Relaxed structures: Si0.34375Ge0.65625/Si on Si0.34375Ge0.65625(001)

Each layer is strained to the substrate's lattice, and an alloy is one quasirandom cell.

A superlattice of the two layers (Ge33Si63), relaxed in r2SCAN:
96
Lattice="7.8842 0 0 0 7.8842 0 0 0 32.6615" pbc="T T T"
Ge 3.969 3.945 0.717
Ge 7.859 3.951 0.705
Ge 3.944 7.882 0.691
Ge 7.882 7.876 0.67
Ge 1.967 3.962 2.127
Si 5.919 3.962 2.117
Ge 1.96 7.863 2.109
Ge 5.924 7.864 2.116
Ge 1.94 1.961 3.53
Ge 5.947 2 3.507
Si 1.966 5.922 3.495
Si 5.92 5.887 3.473
Ge 3.947 5.938 4.844
Ge 3.948 1.947 4.91
Si 7.88 1.973 4.933
Ge 7.881 5.909 4.869
Si 7.856 0.007 6.251
Si 0.024 3.933 6.257
Ge 3.915 3.96 6.277
Si 3.971 7.866 6.271
Si 1.94 3.97 7.635
Ge 5.944 3.97 7.635
Ge 1.967 7.857 7.613
Si 5.918 7.856 7.612
Ge 5.916 1.94 8.998
Ge 1.966 1.999 9.005
Si 1.961 5.889 8.997
Si 5.921 5.942 8.991
Ge 3.945 1.977 10.425
Ge 7.879 1.971 10.433
Ge 3.945 5.909 10.361
Ge 7.88 5.915 10.37
Ge 3.974 3.959 11.839
Ge 7.851 3.963 11.835
Ge 0.005 7.866 11.819
Ge 3.936 7.869 11.817
Ge 1.968 3.972 13.237
Si 5.916 3.973 13.244
Ge 1.967 7.853 13.248
Ge 5.916 7.855 13.237
Ge 1.944 1.974 14.643
Ge 5.94 1.998 14.619
Si 1.971 5.91 14.632
Si 5.913 5.89 14.609
Ge 3.948 1.974 16.038
Si 7.879 1.976 16.035
Ge 3.947 5.91 15.997
Ge 7.879 5.907 15.998
Si 7.878 0.016 17.366
Si -0.001 3.925 17.378
Si 3.943 3.949 17.398
Si 3.948 7.876 17.389
Si 1.968 3.943 18.708
Si 5.916 3.943 18.71
Si 1.966 7.883 18.698
Si 5.918 7.882 18.71
Si 1.971 1.969 20.031
Si 5.914 1.971 20.035
Si 1.968 5.914 20.033
Si 5.917 5.913 20.037
Si 0.001 1.97 21.362
Si 3.942 1.97 21.36
Si 0.001 5.914 21.365
Si 3.942 5.914 21.359
Si 0 0 22.691
Si 3.942 -0.001 22.689
Si 0.001 3.941 22.69
Si 3.942 3.942 22.688
Si 1.972 0 24.018
Si 5.913 0 24.018
Si 1.972 3.942 24.018
Si 5.913 3.942 24.017
Si 1.971 1.971 25.345
Si 5.913 1.971 25.346
Si 1.971 5.913 25.346
Si 5.914 5.914 25.347
Si 0.001 1.97 26.674
Si 3.942 1.97 26.673
Si 0.001 5.914 26.675
Si 3.942 5.914 26.675
Si 0.002 0.001 28.006
Si 3.94 0.001 28.004
Si 0.001 3.941 28.002
Si 3.942 3.941 27.999
Si 1.973 0.002 29.341
Si 5.912 0.002 29.33
Si 1.973 3.94 29.328
Si 5.912 3.94 29.327
Si 1.973 1.978 30.67
Si 5.912 1.972 30.66
Si 1.975 5.906 30.66
Si 5.91 5.912 30.65
Si 3.947 1.976 31.991
Si 7.88 1.978 31.985
Si 3.947 5.908 31.984
Si 7.88 5.906 31.969
